Relaxed crystal structures

Ba3Zn2O5 (P4/mmm), relaxed in r2SCAN:
{"group": "P4/mmm", "cell": {"a": 4.02, "c": 10.575}, "sites": [["Ba", "1a", 0, 0, 0], ["Ba", "2g", 0, 0, 0.3488], ["Zn", "2h", 0.5, 0.5, 0.189], ["O", "1d", 0.5, 0.5, 0.5], ["O", "4i", 0, 0.5, 0.1805]]}

Ba3Zn2O5 (Cmcm), relaxed in r2SCAN:
{"group": "Cmcm", "cell": {"a": 19.627, "b": 6.061, "c": 5.882}, "sites": [["Ba", "4c", 0, 0.2274, 0.25], ["Ba", "8g", 0.1851, 0.2399, 0.25], ["Zn", "8g", 0.0922, 0.7802, 0.25], ["O", "4c", 0, 0.6537, 0.25], ["O", "8e", 0.0937, 0, 0], ["O", "8g", 0.1851, 0.667, 0.25]]}

Ba3Zn2O5 (Cmce), relaxed in r2SCAN:
{"group": "Cmce", "cell": {"a": 22.1, "b": 5.773, "c": 10.968}, "sites": [["Ba", "8f", 0, 0.2702, 0.3651], ["Ba", "16g", 0.1854, 0.2305, 0.3776], ["Zn", "16g", 0.1073, 0.1868, 0.1422], ["O", "8d", 0.082, 0, 0], ["O", "16g", 0.0823, -0.0212, 0.2872], ["O", "16g", 0.1963, 0.2175, 0.1266]]}

Ba3Zn2O5 (Ccce), relaxed in r2SCAN:
{"group": "Ccce", "origin": 2, "cell": {"a": 5.762, "b": 21.96, "c": 11.014}, "sites": [["Ba", "8h", 0.25, 0, 0.1226], ["Ba", "16i", 0.2429, 0.1851, 0.1273], ["Zn", "16i", 0.1923, 0.106, 0.8922], ["O", "8f", 0, 0.9185, 0.25], ["O", "16i", 0.9823, 0.0817, 0.0343], ["O", "16i", 0.2337, 0.1954, 0.8749]]}

Sr3Zn2O5 (Cmcm), relaxed in r2SCAN:
{"group": "Cmcm", "cell": {"a": 19.122, "b": 5.641, "c": 5.704}, "sites": [["Sr", "4c", 0, 0.2057, 0.25], ["Sr", "8g", 0.1852, 0.2283, 0.25], ["Zn", "8g", 0.0941, 0.757, 0.25], ["O", "4c", 0, 0.632, 0.25], ["O", "8e", 0.0934, 0, 0], ["O", "8g", 0.1908, 0.6634, 0.25]]}

Ba3Zn2O5 (Fmm2), relaxed in r2SCAN:
{"group": "Fmm2", "cell": {"a": 21.766, "b": 16.807, "c": 5.808}, "sites": [["Ba", "4a", 0, 0, 0.48], ["Ba", "8c", 0, 0.1724, 0.0186], ["Ba", "8d", 0.1791, 0, 0.4529], ["Ba", "16e", 0.184, 0.1638, 0.9593], ["Zn", "8d", 0.0856, 0, 0.0335], ["Zn", "16e", 0.109, 0.1806, 0.4402], ["O", "4a", 0, 0, 0.9197], ["O", "8d", 0.1672, 0, 0.8982], ["O", "16e", 0.0835, 0.0866, 0.2738], ["O", "16e", 0.0844, 0.273, 0.2304], ["O", "16e", 0.1989, 0.1635, 0.4554]]}

Ba3Zn2O5 (C2), relaxed in r2SCAN:
{"group": "C2", "cell": {"a": 16.813, "b": 5.8, "c": 11.247, "beta": 104.78}, "sites": [["Ba", "2a", 0, 0.48, 0], ["Ba", "4c", 0.1726, 0.0217, 0.0011], ["Ba", "4c", 0.062, 0.4582, 0.364], ["Ba", "4c", 0.2243, 0.9621, 0.3686], ["Ba", "4c", 0.8981, 0.9593, 0.3653], ["Zn", "4c", 0.0287, 0.0373, 0.1722], ["Zn", "4c", 0.2183, 0.4411, 0.2175], ["Zn", "4c", 0.8559, 0.4387, 0.2198], ["O", "2a", 0, 0.9215, 0], ["O", "4c", 0.0545, 0.9088, 0.3373], ["O", "4c", 0.1168, 0.2717, 0.167], ["O", "4c", 0.9396, 0.2707, 0.1664], ["O", "4c", 0.3068, 0.237, 0.1724], ["O", "4c", 0.7546, 0.2326, 0.1675], ["O", "4c", 0.2413, 0.4517, 0.3982], ["O", "4c", 0.899, 0.4419, 0.4011]]}

Ba3Zn2O5 (Pbca), relaxed in r2SCAN:
{"group": "Pbca", "cell": {"a": 5.87, "b": 11.08, "c": 10.46}, "sites": [["Ba", "4b", 0.5, 0, 0], ["Ba", "8c", 0.4701, 0.3189, 0.1447], ["Zn", "8c", 1.0121, 0.1046, 0.1558], ["O", "4a", 0, 0, 0], ["O", "8c", 0.2851, 0.0343, 0.2323], ["O", "8c", 1.0045, 0.2733, 0.1017]]}

Ba3Zn2O5 (Pbcn), relaxed in r2SCAN:
{"group": "Pbcn", "cell": {"a": 10.294, "b": 6.12, "c": 11.055}, "sites": [["Ba", "4c", 0, 0.2074, 0.25], ["Ba", "8d", 0.1456, 0.3211, 0.5686], ["Zn", "8d", 0.156, -0.2706, 0.3537], ["O", "4c", 0, 0.782, 0.25], ["O", "8d", 0.2131, 0.4374, 0.2989], ["O", "8d", 0.1013, -0.2659, 0.5236]]}

Ba3Zn2O5 (C2/m), relaxed in r2SCAN:
{"group": "C2/m", "cell": {"a": 5.768, "b": 16.968, "c": 11.364, "beta": 106.32}, "sites": [["Ba", "2b", 0, 0.5, 0], ["Ba", "4g", 0, 0.1675, 0], ["Ba", "4i", 0.6797, 0, 0.3607], ["Ba", "8j", 0.1808, 0.165, 0.3684], ["Zn", "4i", 0.164, 0, 0.1759], ["Zn", "8j", 0.5774, 0.1812, 0.2179], ["O", "2a", 0, 0, 0], ["O", "4i", 0.112, 0, 0.3366], ["O", "8j", 0.3927, 0.0873, 0.1683], ["O", "8j", 0.3388, 0.2714, 0.1689], ["O", "8j", 0.6962, 0.1639, 0.3985]]}

Ba3Zn2O5 (P-1), relaxed in r2SCAN:
{"group": "P-1", "cell": {"a": 12.139, "b": 8.985, "c": 12.521, "alpha": 69.33, "beta": 61.07, "gamma": 64.2}, "sites": [["Ba", "1a", 0, 0, 0], ["Ba", "1e", 0.5, 0.5, 0], ["Ba", "2i", 0.8271, 0.482, -0.001], ["Ba", "2i", 0.3254, 0.0266, -0.0019], ["Ba", "2i", 0.8394, 0.9052, 0.3801], ["Ba", "2i", 0.3501, 0.4104, 0.3613], ["Ba", "2i", 0.6888, 0.4024, 0.3667], ["Ba", "2i", 0.008, 0.4138, 0.3657], ["Ba", "2i", 0.1798, 0.9114, 0.3645], ["Ba", "2i", 0.5141, 0.9028, 0.3651], ["Zn", "2i", 0.0079, 0.1592, 0.2154], ["Zn", "2i", 0.8123, 0.7307, 0.2165], ["Zn", "2i", 0.6834, 0.1924, 0.2187], ["Zn", "2i", 0.1332, 0.7012, 0.2176], ["Zn", "2i", 0.3112, 0.245, 0.1782], ["Zn", "2i", 0.5403, 0.665, 0.1782], ["O", "2i", 0.449, 0.2233, -0.0007], ["O", "2i", 0.2936, 0.143, 0.3483], ["O", "2i", 0.4162, 0.6824, 0.3486], ["O", "2i", 0.8598, 0.2203, 0.173], ["O", "2i", -0.0056, 0.7008, 0.1708], ["O", "2i", 0.1248, 0.9323, 0.1641], ["O", "2i", 0.7353, 0.9844, 0.1707], ["O", "2i", 0.1542, 0.2376, 0.1671], ["O", "2i", 0.7076, 0.6727, 0.1694], ["O", "2i", 0.5889, 0.4246, 0.1696], ["O", "2i", 0.2685, 0.4903, 0.1712], ["O", "2i", 0.9136, 0.1492, 0.3989], ["O", "2i", 0.75, 0.6472, 0.3995], ["O", "2i", 0.5913, 0.1543, 0.4018], ["O", "2i", 0.0704, 0.6623, 0.3996]]}

Ba3Zn2O5 (C2/c), relaxed in r2SCAN:
{"group": "C2/c", "cell": {"a": 16.818, "b": 5.793, "c": 22.504, "beta": 104.73}, "sites": [["Ba", "4e", 0, 0.5329, 0.25], ["Ba", "8f", 0.1728, 0.076, 0.2508], ["Ba", "8f", 0.0619, 0.5078, 0.4323], ["Ba", "8f", 0.2239, 0.0102, 0.4345], ["Ba", "8f", 0.8979, 0.011, 0.4318], ["Zn", "8f", 0.0287, 0.0898, 0.336], ["Zn", "8f", 0.2182, 0.4935, 0.3588], ["Zn", "8f", 0.856, 0.4955, 0.3598], ["O", "4e", 0, 0.9749, 0.25], ["O", "8f", 0.0544, 0.9598, 0.4183], ["O", "8f", 0.1164, 0.3257, 0.3334], ["O", "8f", 0.9395, 0.3229, 0.3339], ["O", "8f", 0.3057, 0.2917, 0.3347], ["O", "8f", 0.7554, 0.2868, 0.3348], ["O", "8f", 0.2414, 0.5032, 0.4491], ["O", "8f", 0.8998, 0.5166, 0.4502]]}

Sr3Zn2O5 (Ccce), relaxed in r2SCAN:
{"group": "Ccce", "origin": 2, "cell": {"a": 5.567, "b": 21.03, "c": 10.512}, "sites": [["Sr", "8h", 0.25, 0, 0.1191], ["Sr", "16i", 0.2454, 0.1866, 0.1259], ["Zn", "16i", 0.2004, 0.1049, 0.888], ["O", "8f", 0, 0.9263, 0.25], ["O", "16i", 1.0021, 0.0825, 0.0406], ["O", "16i", 0.2388, 0.1979, 0.8711]]}

Sr3Zn2O5 (C2), relaxed in r2SCAN:
{"group": "C2", "cell": {"a": 16.114, "b": 5.527, "c": 10.755, "beta": 104.82}, "sites": [["Sr", "2a", 0, 0.48, 0], ["Sr", "4c", 0.1719, 0.0664, -0.0022], ["Sr", "4c", 0.0614, 0.473, 0.3638], ["Sr", "4c", 0.226, 0.9857, 0.3701], ["Sr", "4c", 0.8978, 0.9771, 0.379], ["Zn", "4c", 0.029, 0.0342, 0.1783], ["Zn", "4c", 0.2182, 0.4785, 0.2149], ["Zn", "4c", 0.8561, 0.4726, 0.2187], ["O", "2a", 0, 0.9123, 0], ["O", "4c", 0.0574, 0.9313, 0.3586], ["O", "4c", 0.1172, 0.2844, 0.1687], ["O", "4c", 0.9416, 0.2927, 0.1658], ["O", "4c", 0.3141, 0.2908, 0.1714], ["O", "4c", 0.746, 0.2877, 0.1586], ["O", "4c", 0.242, 0.4882, 0.4022], ["O", "4c", 0.899, 0.4611, 0.407]]}

Ba3Zn2O5 (P21/c), relaxed in r2SCAN:
{"group": "P2_1/c", "cell": {"a": 11.403, "b": 11.201, "c": 11.194, "beta": 104.21}, "sites": [["Ba", "4e", 0.0009, 0.2497, -0.0003], ["Ba", "4e", 0.0225, 0.0016, 0.7554], ["Ba", "4e", 0.3663, 0.5041, 0.8418], ["Ba", "4e", 0.3714, 0.0046, 0.8421], ["Ba", "4e", 0.3716, 0.7393, 0.079], ["Ba", "4e", 0.3724, 0.2406, 0.1067], ["Zn", "4e", 0.2138, 0.2427, 0.8354], ["Zn", "4e", 0.2132, 0.7371, 0.2701], ["Zn", "4e", 0.2138, 0.03, 0.5619], ["Zn", "4e", 0.2142, 0.5302, 0.544], ["O", "4e", 0.158, 0.1084, 0.3993], ["O", "4e", 0.1602, 0.6108, 0.6797], ["O", "4e", 0.1647, 0.6537, 0.4041], ["O", "4e", 0.1664, 0.616, 0.1307], ["O", "4e", 0.1682, 0.1553, 0.6791], ["O", "4e", 0.1706, 0.1177, 0.9521], ["O", "4e", 0.391, 0.2431, 0.3617], ["O", "4e", 0.3905, 0.7461, 0.332], ["O", "4e", 0.3919, 0.0122, 0.5962], ["O", "4e", 0.3926, 0.5133, 0.5998]]}

Ba3Zn2O5 (P21/c), relaxed in r2SCAN+rVV10:
{"group": "P2_1/c", "cell": {"a": 11.355, "b": 11.147, "c": 11.139, "beta": 104.2}, "sites": [["Ba", "4e", 0.001, 0.2496, 0.0005], ["Ba", "4e", 0.0226, 0.0018, 0.7553], ["Ba", "4e", 0.3666, 0.5041, 0.8418], ["Ba", "4e", 0.3707, 0.0045, 0.842], ["Ba", "4e", 0.3715, 0.7392, 0.0785], ["Ba", "4e", 0.3725, 0.2404, 0.107], ["Zn", "4e", 0.2137, 0.2433, 0.8351], ["Zn", "4e", 0.2128, 0.7377, 0.2701], ["Zn", "4e", 0.2138, 0.0297, 0.5612], ["Zn", "4e", 0.214, 0.5297, 0.5446], ["O", "4e", 0.1575, 0.1079, 0.3987], ["O", "4e", 0.1596, 0.6103, 0.6799], ["O", "4e", 0.1653, 0.6534, 0.4045], ["O", "4e", 0.1664, 0.6165, 0.1304], ["O", "4e", 0.1688, 0.1551, 0.6789], ["O", "4e", 0.1707, 0.1182, 0.9521], ["O", "4e", 0.3914, 0.243, 0.3622], ["O", "4e", 0.3907, 0.7463, 0.3317], ["O", "4e", 0.3923, 0.0122, 0.5962], ["O", "4e", 0.393, 0.5131, 0.6]]}

Ba3Zn2O5 (P21/m), relaxed in r2SCAN+rVV10:
{"group": "P2_1/m", "cell": {"a": 8.388, "b": 3.572, "c": 11.052, "beta": 100.96}, "sites": [["Ba", "2e", 0.1569, 0.25, 0.1381], ["Ba", "2e", 0.6595, 0.25, 0.1256], ["Ba", "2e", 0.749, 0.25, 0.499], ["Zn", "2e", 0.0696, 0.25, 0.7059], ["Zn", "2e", 0.533, 0.25, 0.7058], ["O", "2e", 0.0204, 0.25, 0.3599], ["O", "2e", 0.0896, 0.25, 0.8873], ["O", "2e", 0.295, 0.25, 0.6812], ["O", "2e", 0.4102, 0.25, 0.3611], ["O", "2e", 0.6047, 0.25, 0.8859]]}
